Relaxed point defects in C2N2O (P63/m)

Each is one defect in a periodic cell, named by the atoms that it adds and removes. Nearby atoms may have rearranged, and its site needn't be the most stable one. Unless it was free, the lattice is the bulk crystal's, which may come from another functional.

One interstitial N atom (C36N37O18, charge -3), loosely relaxed in r2SCAN+rVV10:
91
Lattice="9.2225 0 -5.1886 -4.6112 7.9869 -5.1886 4.6112 7.9869 5.1886" pbc="T T T"
O 4.649 9.761 -6.731
C 5.647 10.355 -6.685
N 6.273 4.536 -6.562
C 6.145 5.75 -6.602
O 6.224 6.91 -6.641
N 6.595 11.126 -6.639
O 3.057 6.974 -6.182
C 2.135 7.729 -6.132
N 1.11 8.35 -6.14
C 0.691 9.76 -5.754
N 0.868 10.155 -4.439
N 7.986 5.697 -4.205
O 6.491 9.029 -4.158
N 7.442 3.479 -4.095
C 8.415 4.434 -4.079
O 4.653 5.789 -4.063
C 8.962 6.604 -4.109
N 8.606 7.937 -4.091
C 7.477 8.413 -4.133
C 7.503 2.264 -3.969
N 2.588 4.617 -3.957
C 3.594 5.31 -3.995
N 6.98 12.309 -3.957
O 7.398 1.106 -3.933
N 0.423 3.901 -3.915
N 9.69 4.05 -3.945
C 1.263 4.944 -3.911
N 0.918 6.232 -3.868
N -0.79 7.742 -3.887
C -1.847 8.334 -3.927
O -2.793 9.019 -3.929
C 2.114 10.299 -3.915
C 5.643 12.762 -3.894
C 7.962 13.028 -3.901
O 8.996 13.578 -3.851
N 5.521 14.106 -3.924
N -1.346 5.494 -3.79
C -0.401 6.447 -3.846
N 4.719 11.844 -3.791
O 2.907 9.361 -3.647
N 2.32 11.646 -3.595
C 3.418 12.327 -3.589
C 4.259 14.468 -3.635
N 3.235 13.7 -3.372
N 6.391 4.919 -1.774
O 3.091 7.199 -1.774
C 6.236 6.112 -1.676
C 2.106 7.819 -1.727
O 6.257 7.289 -1.631
C 5.545 3.829 -1.483
N 0.947 8.197 -1.549
N -0.863 9.604 -1.509
N 6.124 2.673 -1.406
C 0.469 9.471 -1.421
C -1.276 10.871 -1.439
O 0.038 2.079 -1.296
C 1.106 2.584 -1.287
N 2.102 3.261 -1.31
N 4.231 4.134 -1.323
N 9.997 7.997 -1.262
C 9.574 9.302 -1.275
N 8.253 9.468 -1.273
N 10.496 10.273 -1.301
C 7.865 10.748 -1.297
N 6.532 11.035 -1.29
C 9.972 11.503 -1.333
N 8.674 11.812 -1.334
N -0.494 11.948 -1.346
C 3.493 3.011 -1.166
O 12.134 6.955 -1.191
C 11.129 7.54 -1.209
C 5.558 10.303 -1.161
C 0.803 11.662 -1.18
N 1.337 10.444 -1.131
C 1.528 13.9 -1.076
O 1.539 15.067 -1.097
O 4.54 9.766 -1.017
N 1.673 12.697 -0.971
N 3.877 1.799 -0.921
C 1.348 5.054 1.224
C 3.647 5.422 1.204
O 4.64 6.023 1.193
N 1.045 6.362 1.175
N 2.662 4.693 1.273
O 2.907 8.868 1.418
C 2.953 10.032 1.408
N 2.809 11.243 1.412
C 3.75 12.242 1.359
N 8.661 7.867 1.541
C 7.605 8.465 1.585
O 6.665 9.166 1.563

One interstitial N atom (C36N37O18, charge +2, atomic moments summing to 0.8 μB), loosely relaxed in r2SCAN+rVV10:
91
Lattice="9.2225 0 -5.1886 -4.6112 7.9869 -5.1886 4.6112 7.9869 5.1886" pbc="T T T"
O 6.2 7.099 -6.758
C 6.182 5.94 -6.659
O 4.514 10.149 -6.748
C 5.583 10.612 -6.717
N 6.603 11.286 -6.735
C 7.931 10.935 -6.619
N 6.378 4.741 -6.511
O 2.97 6.958 -6.457
C 1.989 7.584 -6.481
N 0.867 8.073 -6.506
C 0.465 9.379 -6.541
C 5.502 3.69 -6.445
O 5.747 8.917 -4.479
C 6.759 8.419 -4.252
N 9.615 4.243 -4.21
C 8.304 4.485 -3.997
N 7.725 5.703 -4.014
C -1.892 8.397 -3.961
O -2.823 9.102 -3.996
C 7.66 2.241 -3.877
N 7.457 3.461 -3.899
N 0.423 3.989 -3.94
N 2.598 4.727 -3.938
C 1.261 5.033 -3.924
C 3.579 5.456 -3.913
N -1.347 5.57 -3.907
O 4.618 5.986 -3.897
N 0.908 6.324 -3.892
C -0.412 6.528 -3.908
N -0.808 7.839 -3.908
N 7.886 8.045 -3.898
O 2.772 8.9 -3.873
C 2.866 10.06 -3.888
N 2.767 11.281 -3.901
N 5.025 11.868 -3.93
C 3.739 12.245 -3.899
N 7.218 12.529 -3.947
C 5.893 12.885 -3.895
C 8.219 13.234 -3.896
N 3.299 13.506 -3.886
O 9.264 13.747 -3.875
O 7.666 1.089 -3.834
N 5.582 14.186 -3.828
C 4.267 14.432 -3.838
C 8.34 6.812 -3.713
N 10.393 6.013 -2.823
N 9.454 6.796 -2.839
N -0.432 11.948 -1.533
O 0.033 1.934 -1.405
N 6.015 2.353 -1.385
C 1.074 2.457 -1.411
C 3.396 2.882 -1.373
N 2.059 3.185 -1.399
C 5.522 3.592 -1.364
N 4.228 3.931 -1.36
C 0.854 11.582 -1.378
N 8.802 11.911 -1.35
N 3.755 1.595 -1.348
N 6.456 4.607 -1.345
C 6.297 5.82 -1.312
O 2.829 7.022 -1.302
O 6.347 6.985 -1.303
N 1.295 10.326 -1.261
N 6.686 11.045 -1.301
N 1.81 12.557 -1.332
C 1.7 13.778 -1.324
O 1.778 14.939 -1.304
C 1.834 7.621 -1.239
C 0.327 9.407 -1.217
N -0.99 9.644 -1.239
O 4.675 9.777 -1.195
C 5.707 10.315 -1.225
C 8.031 10.82 -1.234
N 0.698 8.077 -1.121
N 8.48 9.565 -1.086
N 10.686 10.479 -1.099
C 9.811 9.471 -1.023
O 12.465 7.179 -0.928
C 11.468 7.777 -0.886
N 10.326 8.214 -0.851
N 2.605 4.876 0.919
C 3.647 5.502 1.162
O 4.689 5.99 1.24
C 1.36 5.027 1.332
O 6.416 8.905 1.344
C 2.835 10.096 1.342
N 2.799 11.313 1.315
C 3.74 12.307 1.277
N 8.507 7.762 1.38
C 7.39 8.266 1.361
O 2.665 8.938 1.382

One interstitial N atom (C36N37O18, charge -2, atomic moments summing to 0.7 μB), loosely relaxed in r2SCAN+rVV10:
91
Lattice="9.2225 0 -5.1886 -4.6112 7.9869 -5.1886 4.6112 7.9869 5.1886" pbc="T T T"
O 4.637 9.805 -6.697
N 6.279 4.526 -6.56
C 6.152 5.741 -6.597
O 6.23 6.902 -6.633
C 5.634 10.396 -6.644
C 7.93 10.884 -6.599
N 6.587 11.166 -6.598
O 3.052 6.935 -6.309
C 2.158 7.705 -6.242
N 1.136 8.344 -6.246
C 0.76 9.702 -5.853
N 1.02 9.84 -4.406
N 7.947 5.691 -4.158
N 7.447 3.459 -4.072
C 8.904 6.619 -4.061
C 7.4 8.42 -4.094
O 6.417 9.039 -4.13
C 7.536 2.243 -3.98
C 8.4 4.436 -4.049
C 3.578 5.339 -3.964
O 4.626 5.841 -4.024
N 10.214 6.395 -3.972
N 8.528 7.943 -4.039
C 2.317 10.278 -4.041
O 7.444 1.083 -3.942
N 0.419 3.893 -3.889
N 9.683 4.075 -3.927
N 2.58 4.634 -3.927
C 1.248 4.942 -3.891
N 0.888 6.229 -3.867
C -0.435 6.424 -3.861
N -0.85 7.713 -3.879
C -1.911 8.3 -3.914
O -2.849 8.996 -3.919
N 2.362 11.622 -3.92
N 4.73 11.905 -3.915
N 6.989 12.388 -3.931
C 5.663 12.835 -3.882
C 7.992 13.082 -3.89
O 9.042 13.597 -3.865
N -1.37 5.464 -3.832
C 3.439 12.381 -3.823
N 5.514 14.17 -3.815
O 3.12 9.386 -3.74
N 3.18 13.724 -3.664
C 4.227 14.521 -3.706
N 6.458 4.932 -1.659
C 6.231 6.123 -1.633
O 2.998 7.116 -1.57
O 6.184 7.294 -1.646
C 2.001 7.713 -1.533
N 0.855 8.14 -1.457
N -0.909 9.603 -1.456
N 6.175 2.68 -1.371
C 5.608 3.849 -1.403
C 0.416 9.438 -1.392
N -0.482 11.944 -1.351
N 4.298 4.158 -1.252
C 9.566 9.293 -1.253
N 10.491 10.26 -1.296
C 7.861 10.748 -1.288
N 6.524 11.033 -1.293
C 9.977 11.495 -1.332
C 0.816 11.63 -1.26
N 8.677 11.806 -1.335
O 0.106 2.099 -1.235
C 1.17 2.603 -1.217
N 2.166 3.286 -1.233
O 12.12 6.931 -1.181
C 11.121 7.527 -1.194
N 9.989 7.987 -1.225
N 8.245 9.467 -1.244
C 5.554 10.299 -1.153
N 1.327 10.401 -1.234
C 1.575 13.859 -1.181
O 1.607 15.025 -1.168
C 3.548 3.046 -1.101
N 1.722 12.65 -1.147
O 4.535 9.761 -1.011
N 3.936 1.826 -0.871
N 2.649 4.767 1.301
C 1.322 5.095 1.254
C 3.609 5.53 1.257
O 4.598 6.139 1.253
C 3.737 12.215 1.344
O 2.931 8.832 1.436
C 2.966 9.995 1.406
N 2.807 11.206 1.378
N 8.607 7.906 1.541
C 7.538 8.487 1.569
O 6.595 9.181 1.567

O in place of one C atom (C35N36O19, charge +2), loosely relaxed in r2SCAN+rVV10:
90
Lattice="9.2225 0 -5.1886 -4.6112 7.9869 -5.1886 4.6112 7.9869 5.1886" pbc="T T T"
N 6.628 11.013 -6.807
C 5.625 10.311 -6.651
O 6.209 7.077 -6.572
O 4.586 9.81 -6.567
C 5.4 3.691 -6.508
N 6.336 4.701 -6.473
C 6.17 5.913 -6.538
O 2.855 6.976 -6.537
C 1.876 7.608 -6.529
N 0.757 8.106 -6.523
C 0.37 9.42 -6.514
N 5.043 11.988 -4.166
N 7.226 12.704 -4.207
C 5.884 13.025 -4.121
C 8.191 13.446 -4.053
N -1.338 5.585 -3.962
O -2.864 8.987 -3.964
O 2.911 8.96 -3.959
C 2.96 10.123 -3.969
C 3.758 12.339 -4.008
O 9.214 13.996 -3.957
N 5.549 14.316 -4.018
O 7.429 1 -3.901
C 7.439 2.154 -3.909
N 7.265 3.379 -3.913
N 0.422 3.978 -3.873
N 9.472 4.028 -3.897
C 8.151 4.375 -3.901
N 2.603 4.685 -3.865
C 1.27 5.01 -3.871
O 10.308 5.068 -3.89
C 3.585 5.413 -3.903
N 7.714 5.634 -3.893
O 4.621 5.949 -3.93
N 0.93 6.308 -3.863
N 9.997 6.355 -3.867
C -0.384 6.523 -3.912
C 8.638 6.588 -3.867
N -0.777 7.843 -3.895
N 8.324 7.885 -3.852
C -1.892 8.338 -3.948
N 2.812 11.34 -3.947
N 3.282 13.582 -3.895
C 7.188 8.381 -3.834
O 6.21 8.992 -3.844
N -0.907 12.858 -2.335
N -0.401 11.671 -1.867
C -1.301 10.666 -1.547
C 0.931 11.481 -1.502
N 5.925 2.388 -1.368
N 9.991 8.163 -1.37
N 8.246 9.672 -1.419
C 7.884 10.966 -1.406
N 6.55 11.277 -1.415
N 8.718 12.01 -1.394
N 1.768 12.516 -1.435
N 3.664 1.655 -1.274
O -0.056 2.046 -1.269
C 5.453 3.634 -1.281
N 6.4 4.637 -1.325
C 6.246 5.852 -1.286
O 6.302 7.016 -1.278
O 3.062 7.054 -1.343
C 2.045 7.594 -1.269
C 11.156 7.794 -1.254
C 9.563 9.478 -1.349
O 4.528 10.024 -1.298
N 1.363 10.267 -1.263
N 10.497 10.435 -1.267
C 5.565 10.554 -1.345
C 1.76 13.737 -1.339
O 1.901 14.886 -1.26
C 0.994 2.554 -1.24
C 3.319 2.946 -1.206
N 1.983 3.271 -1.16
N 4.166 3.98 -1.163
O 12.201 7.292 -1.162
N 0.877 7.993 -1.168
C 0.453 9.278 -1.238
N -0.877 9.468 -1.222
C 8.842 6.546 1.242
N 8.459 7.86 1.266
C 7.345 8.37 1.302
O 2.779 8.957 1.331
O 6.377 9.016 1.332
C 2.888 10.119 1.308
N 2.789 11.336 1.269
C 3.745 12.322 1.273
O 4.602 6.477 1.354
C 4.263 5.616 2.046

O in place of one C atom (C35N36O19, charge -2, atomic moments summing to 1.6 μB), loosely relaxed in r2SCAN+rVV10:
90
Lattice="9.2225 0 -5.1886 -4.6112 7.9869 -5.1886 4.6112 7.9869 5.1886" pbc="T T T"
O 4.74 10.182 -6.468
C 5.47 3.5 -6.382
C 6.297 5.711 -6.361
O 2.7 6.938 -6.431
O 6.368 6.873 -6.37
C 1.759 7.633 -6.439
N 0.684 8.194 -6.442
C 5.78 10.722 -6.419
C 8.117 11.08 -6.43
N 6.41 4.494 -6.331
N 6.764 11.433 -6.349
O -3.099 8.818 -4.175
N 2.444 4.717 -4.075
C 2.93 10.098 -4.053
N 2.834 11.307 -4.117
N 3.252 13.552 -4.142
C 1.1 5.015 -4.035
C 3.436 5.424 -4.042
O 4.484 5.937 -4.026
N 0.747 6.3 -3.983
N 10.28 6.336 -3.979
N 8.573 7.862 -3.979
C -2.104 8.229 -4.035
C 7.464 8.365 -3.977
O 2.847 8.932 -4.042
O 6.484 9.002 -3.961
C 3.743 12.323 -4.006
N 9.775 3.994 -3.89
C 8.501 4.355 -3.86
N 8.01 5.604 -3.881
C -0.571 6.492 -3.853
C 8.975 6.54 -3.948
C 7.62 2.149 -3.758
N 7.541 3.362 -3.802
N -0.977 7.797 -3.829
N 5.03 12.005 -3.813
C 5.841 13.065 -3.765
O 7.504 0.987 -3.717
N -1.486 5.528 -3.695
N 7.183 12.781 -3.725
C 8.161 13.512 -3.698
N 5.459 14.347 -3.749
O 9.187 14.06 -3.65
O 2.835 6.974 -1.585
C 1.888 13.91 -1.618
N 4.063 4.041 -1.484
C 1.867 7.623 -1.498
N 2.065 12.555 -1.452
C 0.918 2.578 -1.367
C 3.229 3.007 -1.396
N 1.89 3.316 -1.432
C 5.354 3.703 -1.404
N 6.288 4.704 -1.4
N 0.768 8.144 -1.417
C 0.446 9.5 -1.395
N -0.869 9.757 -1.362
O 4.627 9.81 -1.424
N 1.439 10.367 -1.411
C 5.643 10.372 -1.386
C 1.078 11.699 -1.363
C 4.892 1.511 -1.298
N 3.575 1.72 -1.292
O -0.114 2.039 -1.326
N 5.836 2.459 -1.34
C 6.137 5.914 -1.338
O 6.179 7.077 -1.295
N 10.004 7.98 -1.268
C 9.613 9.294 -1.253
N 8.297 9.506 -1.332
C 7.949 10.798 -1.312
N 6.617 11.113 -1.343
N 8.79 11.836 -1.261
C 11.148 7.538 -1.16
N 10.557 10.24 -1.163
N -0.242 12.062 -1.185
O 12.149 6.963 -1.056
O 2.704 14.695 -1.047
N 4.889 11.954 1.141
C 1.422 5.032 1.243
O 3.578 5.621 1.174
O 2.868 8.905 1.203
N 2.75 4.676 1.259
C 8.751 6.53 1.282
N 8.313 7.827 1.325
C 2.861 10.067 1.266
C 3.6 12.288 1.325
C 7.181 8.297 1.364
O 6.237 8.982 1.35
N 2.676 11.271 1.387
O 5.657 6.382 2.743

O in place of one C atom (C35N36O19, charge +1, atomic moments summing to 0.8 μB), loosely relaxed in r2SCAN+rVV10:
90
Lattice="9.2225 0 -5.1886 -4.6112 7.9869 -5.1886 4.6112 7.9869 5.1886" pbc="T T T"
N 6.654 11.07 -6.828
C 5.636 10.386 -6.699
C 5.387 3.722 -6.555
N 6.329 4.72 -6.557
C 6.199 5.935 -6.562
O 2.861 7.009 -6.562
O 6.266 7.099 -6.563
O 4.594 9.894 -6.61
C 1.872 7.622 -6.534
N 0.744 8.099 -6.505
C 0.355 9.415 -6.481
N 5.038 11.984 -4.15
N 7.209 12.722 -4.193
C 5.867 13.031 -4.102
C 8.175 13.465 -4.061
N -1.335 5.586 -3.979
C -1.894 8.309 -3.966
O -2.882 8.928 -3.981
O 2.952 8.933 -3.977
C 2.984 10.096 -3.964
C 3.752 12.319 -3.98
O 9.204 14.006 -3.988
N 5.518 14.316 -3.987
O 7.286 1.042 -3.874
C 7.363 2.203 -3.893
N 7.253 3.422 -3.908
N 0.423 3.974 -3.884
N 9.487 3.956 -3.9
C 8.229 4.381 -3.904
N 2.604 4.675 -3.881
C 1.272 5.005 -3.884
C 3.578 5.416 -3.902
N 7.806 5.65 -3.904
O 4.603 5.969 -3.918
N 0.939 6.304 -3.882
N 10.1 6.332 -3.863
C -0.375 6.518 -3.931
C 8.791 6.561 -3.873
N -0.765 7.839 -3.923
N 8.459 7.891 -3.862
C 7.339 8.388 -3.872
O 6.363 9.022 -3.9
N 2.818 11.31 -3.911
N 3.261 13.555 -3.858
N -0.821 12.947 -2.127
N -0.364 11.692 -1.821
C -1.287 10.687 -1.577
C 0.959 11.452 -1.464
C 5.566 10.575 -1.363
C 7.872 11.011 -1.373
N 6.533 11.324 -1.404
N 8.704 12.053 -1.414
N 1.812 12.477 -1.353
N 3.647 1.639 -1.28
O -0.05 2.006 -1.292
N 5.918 2.374 -1.287
C 0.986 2.537 -1.263
N 6.386 4.613 -1.261
C 6.253 5.829 -1.283
O 2.999 6.964 -1.314
O 6.318 6.993 -1.298
C 1.994 7.532 -1.283
N 0.837 7.968 -1.257
N 9.949 8.208 -1.265
C 0.44 9.256 -1.29
N -0.887 9.465 -1.323
C 9.535 9.519 -1.3
N 8.216 9.718 -1.31
O 4.54 10.022 -1.341
N 1.37 10.228 -1.252
N 10.482 10.467 -1.32
C 1.737 13.701 -1.326
O 1.835 14.857 -1.297
C 3.306 2.935 -1.235
N 1.973 3.259 -1.217
C 5.436 3.619 -1.249
N 4.146 3.974 -1.203
C 11.115 7.836 -1.202
O 12.163 7.337 -1.142
O 1.209 4.983 1.29
O 4.39 6.419 1.269
C 8.81 6.529 1.28
N 8.414 7.838 1.309
C 7.301 8.344 1.314
O 2.816 8.964 1.332
O 6.327 8.984 1.321
C 2.903 10.125 1.307
N 2.787 11.342 1.261
C 3.747 12.323 1.261
C 4.147 5.626 2.077

O in place of one C atom (C35N36O19, charge -1, atomic moments summing to 0.8 μB), loosely relaxed in r2SCAN+rVV10:
90
Lattice="9.2225 0 -5.1886 -4.6112 7.9869 -5.1886 4.6112 7.9869 5.1886" pbc="T T T"
C 1.794 7.589 -6.459
N 0.698 8.118 -6.469
C 0.306 9.428 -6.511
C 5.469 3.558 -6.4
N 6.409 4.556 -6.359
C 6.283 5.772 -6.392
O 2.752 6.922 -6.444
O 6.348 6.934 -6.4
O 4.683 10.004 -6.448
C 5.715 10.553 -6.412
C 8.041 10.99 -6.435
N 6.686 11.287 -6.378
C 2.916 10.111 -4.055
N 2.823 11.322 -4.133
N 3.265 13.562 -4.146
N 0.324 4.003 -3.985
N 2.497 4.728 -4.01
C 1.159 5.043 -3.973
C 3.496 5.428 -3.994
O 4.549 5.931 -3.989
O 2.826 8.948 -4.019
C 3.748 12.325 -4.039
N 8.003 5.592 -3.871
N 0.816 6.333 -3.931
N 10.281 6.294 -3.892
C 8.963 6.529 -3.887
N 8.591 7.846 -3.907
C -2.027 8.307 -3.887
C 7.473 8.343 -3.922
O -3.014 8.923 -3.929
O 6.491 8.969 -3.927
N 5.034 11.989 -3.876
O 7.521 0.977 -3.776
C 7.606 2.137 -3.798
N 7.498 3.355 -3.832
N 9.745 3.97 -3.821
C 8.452 4.336 -3.838
C -0.501 6.538 -3.821
N -0.895 7.848 -3.809
N 7.196 12.738 -3.791
C 5.858 13.039 -3.826
C 8.17 13.478 -3.75
N 5.493 14.327 -3.805
N -1.434 5.586 -3.703
O 9.193 14.029 -3.702
C 1.597 13.989 -1.671
O 2.943 7.05 -1.555
N 1.883 12.655 -1.601
N 4.092 3.977 -1.463
N 1.405 10.428 -1.462
N 5.864 2.389 -1.372
C 3.257 2.944 -1.384
N 1.918 3.262 -1.377
C 5.384 3.635 -1.416
N 6.321 4.635 -1.418
C 6.175 5.847 -1.362
C 1.967 7.678 -1.443
O 4.616 9.877 -1.386
C 5.64 10.427 -1.362
C 0.952 11.72 -1.447
N 3.601 1.655 -1.305
O -0.07 1.955 -1.311
C 0.954 2.507 -1.344
O 6.225 7.01 -1.328
N 10.016 8.039 -1.263
N 0.857 8.169 -1.316
C 9.621 9.353 -1.255
C 0.468 9.499 -1.346
N 8.304 9.558 -1.323
N -0.857 9.686 -1.257
C 7.95 10.85 -1.309
N 6.618 11.163 -1.338
N 8.789 11.89 -1.27
N -0.37 12.027 -1.289
C 11.153 7.586 -1.16
N 10.565 10.301 -1.181
O 12.146 6.993 -1.066
O 2.192 14.79 -0.902
O 3.541 5.485 0.978
C 8.787 6.527 1.245
O 2.835 8.967 1.205
O 6.327 9.042 1.237
N 2.779 4.584 1.255
C 1.352 5.003 1.324
N 8.372 7.833 1.301
C 7.263 8.348 1.272
C 2.862 10.129 1.265
C 3.647 12.339 1.343
N 2.703 11.339 1.358
O 5.489 6.452 2.588

N in place of one O atom (C36N37O17, charge -1), relaxed in r2SCAN+rVV10:
90
Lattice="9.2225 0 -5.1886 -4.6112 7.9869 -5.1886 4.6112 7.9869 5.1886" pbc="T T T"
C 5.509 3.6 -6.478
N 6.453 4.595 -6.481
C 6.32 5.811 -6.46
O 2.856 7.018 -6.472
O 6.37 6.974 -6.456
C 1.881 7.659 -6.456
C 7.925 10.921 -6.45
N 0.766 8.154 -6.441
C 0.355 9.468 -6.432
O 4.575 9.944 -6.443
C 5.607 10.488 -6.432
N 6.586 11.214 -6.389
N 0.382 4.018 -3.955
N 7.407 3.385 -3.859
N 9.661 3.929 -3.872
C 8.41 4.35 -3.874
N 2.562 4.73 -3.942
C 1.229 5.051 -3.939
C 3.549 5.452 -3.92
N -1.377 5.627 -3.913
N 7.971 5.615 -3.89
O 4.584 5.985 -3.911
N 10.28 6.245 -3.895
N 0.895 6.348 -3.927
C 8.987 6.499 -3.896
C -0.422 6.565 -3.916
N 8.624 7.844 -3.905
N -0.809 7.881 -3.909
C -1.947 8.337 -3.904
C 7.508 8.336 -3.894
O -2.952 8.921 -3.9
O 2.859 8.987 -3.912
O 6.523 8.966 -3.883
C 2.939 10.151 -3.899
N 2.831 11.365 -3.888
C 3.769 12.362 -3.873
C 8.213 13.466 -3.856
N 3.289 13.605 -3.887
O 9.247 14.002 -3.865
N 5.554 14.348 -3.855
O 7.402 1.004 -3.835
C 7.496 2.17 -3.847
N 5.061 12.012 -3.843
N 7.231 12.739 -3.836
C 5.896 13.054 -3.846
N 1.953 3.256 -1.387
N 4.119 4.003 -1.395
O 2.903 7.042 -1.433
C 1.914 7.653 -1.392
N 0.787 8.13 -1.364
C 0.379 9.441 -1.36
N 1.315 10.398 -1.378
N 1.744 12.647 -1.351
C 1.587 13.861 -1.406
O 1.662 15.023 -1.405
N 3.646 1.67 -1.262
O -0.063 1.995 -1.303
C 0.971 2.533 -1.329
C 3.291 2.961 -1.335
C 5.411 3.677 -1.282
N 6.343 4.677 -1.253
N 10.038 8.083 -1.277
C 9.649 9.395 -1.288
N -0.942 9.632 -1.341
N 8.33 9.608 -1.279
O 4.628 9.969 -1.323
N 10.597 10.342 -1.303
C 5.667 10.495 -1.308
C 7.989 10.901 -1.283
N 6.653 11.217 -1.291
C 0.816 11.639 -1.319
N 8.828 11.94 -1.278
N 5.903 2.432 -1.217
C 6.2 5.893 -1.216
O 12.161 7.01 -1.18
O 6.279 7.054 -1.217
C 11.171 7.614 -1.237
N -0.474 11.967 -1.206
N 2.65 4.499 1.3
C 1.389 4.914 1.304
C 3.649 5.34 1.301
N 4.657 5.948 1.307
C 8.844 6.563 1.317
N 8.444 7.875 1.317
C 7.324 8.369 1.303
O 2.844 8.998 1.259
O 6.361 9.023 1.291
C 2.896 10.159 1.258
N 2.753 11.377 1.258
C 3.704 12.365 1.255

N in place of one C atom (C35N37O18, charge +1), loosely relaxed in r2SCAN+rVV10:
90
Lattice="9.2225 0 -5.1886 -4.6112 7.9869 -5.1886 4.6112 7.9869 5.1886" pbc="T T T"
C 5.488 3.625 -6.45
C 6.28 5.841 -6.473
O 2.886 6.984 -6.483
O 6.333 7.005 -6.48
C 1.904 7.61 -6.491
N 0.783 8.102 -6.502
C 0.391 9.413 -6.511
O 4.616 9.952 -6.481
C 5.648 10.492 -6.488
C 7.965 10.919 -6.507
N 6.624 11.232 -6.528
N 6.431 4.626 -6.441
O 7.558 0.971 -3.896
C 7.601 2.127 -3.891
N 7.451 3.351 -3.884
N 0.42 4.009 -3.881
N 9.663 4.015 -3.89
C 8.341 4.355 -3.884
N 2.6 4.728 -3.878
C 1.264 5.044 -3.884
C 3.591 5.444 -3.888
N -1.347 5.61 -3.891
N 7.897 5.608 -3.886
O 4.635 5.965 -3.889
N 0.924 6.34 -3.886
N 10.177 6.323 -3.896
C -0.394 6.551 -3.889
C 8.831 6.558 -3.887
N -0.788 7.867 -3.884
N 8.506 7.861 -3.886
C -1.9 8.373 -3.89
C 7.373 8.355 -3.886
O -2.869 9.023 -3.889
O 2.877 8.982 -3.885
O 6.394 8.969 -3.887
C 2.922 10.146 -3.892
N 2.778 11.362 -3.904
N 5.017 11.995 -3.911
C 3.726 12.356 -3.905
N 7.203 12.699 -3.912
C 5.869 13.024 -3.908
C 8.186 13.43 -3.897
N 3.263 13.609 -3.904
O 9.219 13.97 -3.892
N 5.536 14.322 -3.908
N 5.951 2.375 -1.359
N -0.423 11.958 -1.389
N 3.685 1.646 -1.298
O 0.005 1.964 -1.297
C 1.035 2.508 -1.285
C 3.346 2.937 -1.251
C 5.478 3.62 -1.294
N 6.42 4.622 -1.322
C 6.279 5.838 -1.306
O 2.893 6.988 -1.301
O 6.334 7.002 -1.309
O 12.117 6.971 -1.305
C 1.915 7.622 -1.301
C 11.141 7.61 -1.293
N 0.79 8.102 -1.265
N 10.021 8.099 -1.311
C 0.396 9.421 -1.271
C 9.624 9.418 -1.293
N 8.309 9.631 -1.346
O 4.609 9.974 -1.291
N 1.346 10.361 -1.299
C 5.642 10.513 -1.298
C 7.96 10.926 -1.315
N 6.627 11.24 -1.308
C 0.873 11.61 -1.333
N 8.808 11.958 -1.292
N 1.81 12.607 -1.316
C 1.675 13.823 -1.299
O 1.725 14.987 -1.289
N 2.006 3.254 -1.235
N 4.188 3.975 -1.206
N -0.924 9.625 -1.238
N 10.572 10.362 -1.23
N 2.544 4.706 1.296
N 1.248 5.042 1.298
C 3.46 5.565 1.292
O 4.446 6.156 1.289
C 8.831 6.562 1.285
N 8.448 7.881 1.285
C 7.325 8.368 1.297
O 2.833 8.97 1.299
O 6.339 8.989 1.303
C 2.913 10.135 1.299
N 2.797 11.35 1.306
C 3.74 12.349 1.302

C in place of one O atom (C37N36O17, charge -2), loosely relaxed in r2SCAN+rVV10:
90
Lattice="9.2225 0 -5.1886 -4.6112 7.9869 -5.1886 4.6112 7.9869 5.1886" pbc="T T T"
O 2.873 7.042 -6.514
O 6.375 6.964 -6.458
C 1.922 7.728 -6.496
N 0.839 8.269 -6.47
C 5.515 3.58 -6.434
N 6.45 4.586 -6.44
C 6.32 5.8 -6.44
C 0.386 9.575 -6.45
O 4.581 9.998 -6.438
C 5.61 10.545 -6.425
C 7.924 10.939 -6.445
N 6.596 11.263 -6.39
N 0.391 4.038 -4.001
N 2.557 4.773 -3.999
C 1.228 5.08 -3.987
C 3.552 5.484 -3.972
N 8.042 5.65 -3.96
O 4.592 6.005 -3.968
N 0.876 6.372 -3.962
C 9.034 6.553 -3.954
N 8.64 7.888 -3.967
C -1.972 8.352 -3.953
O -2.971 8.947 -3.955
O 2.89 8.893 -3.958
C 8.499 4.398 -3.851
N -1.387 5.624 -3.911
C -0.443 6.573 -3.94
N -0.842 7.884 -3.939
C 7.502 8.327 -3.909
O 6.489 8.907 -3.865
C 2.984 10.057 -3.855
N 5.469 14.372 -3.881
O 7.483 1.048 -3.789
C 7.585 2.213 -3.805
N 7.511 3.426 -3.838
N 9.761 4.006 -3.771
N 5.099 12.005 -3.833
N 7.223 12.844 -3.806
C 5.862 13.11 -3.834
C 8.212 13.549 -3.815
O 9.264 14.062 -3.814
N 2.892 11.257 -3.721
C 3.793 12.301 -3.747
N 3.26 13.498 -3.677
O -0.031 1.839 -1.487
C 0.977 2.431 -1.488
N 1.909 3.214 -1.488
O 2.874 7.07 -1.52
C 3.27 2.98 -1.392
N 4.042 4.05 -1.433
C 1.871 7.651 -1.449
N 0.732 8.102 -1.396
N -0.969 9.641 -1.351
N 8.36 9.574 -1.381
O 4.604 9.992 -1.374
N 3.667 1.708 -1.256
C 11.201 7.584 -1.252
N 10.084 8.068 -1.344
C 0.346 9.419 -1.344
C 9.678 9.372 -1.317
N 10.617 10.328 -1.252
N 1.303 10.352 -1.295
C 5.667 10.466 -1.322
C 8.001 10.857 -1.3
N 6.669 11.165 -1.293
C 0.836 11.603 -1.251
C 1.633 13.806 -1.303
O 1.675 14.967 -1.319
N 5.891 2.573 -1.219
C 5.36 3.826 -1.208
O 12.186 6.967 -1.176
N 8.833 11.906 -1.239
N -0.449 11.962 -1.192
N 1.783 12.591 -1.247
N 6.2 4.86 -1.016
O 6.69 6.941 -0.411
C 5.868 5.884 -0.254
C 4.835 5.876 0.699
C 6.982 7.905 0.659
O 6.2 8.818 0.828
C 3.763 5.333 1.006
N 8.226 7.773 1.136
N 1.113 6.327 1.244
O 2.876 8.989 1.226
C 2.929 10.15 1.245
C 3.713 12.368 1.244
N 2.737 4.614 1.301
C 1.461 5.008 1.322
C 8.723 6.556 1.304
N 2.776 11.366 1.278
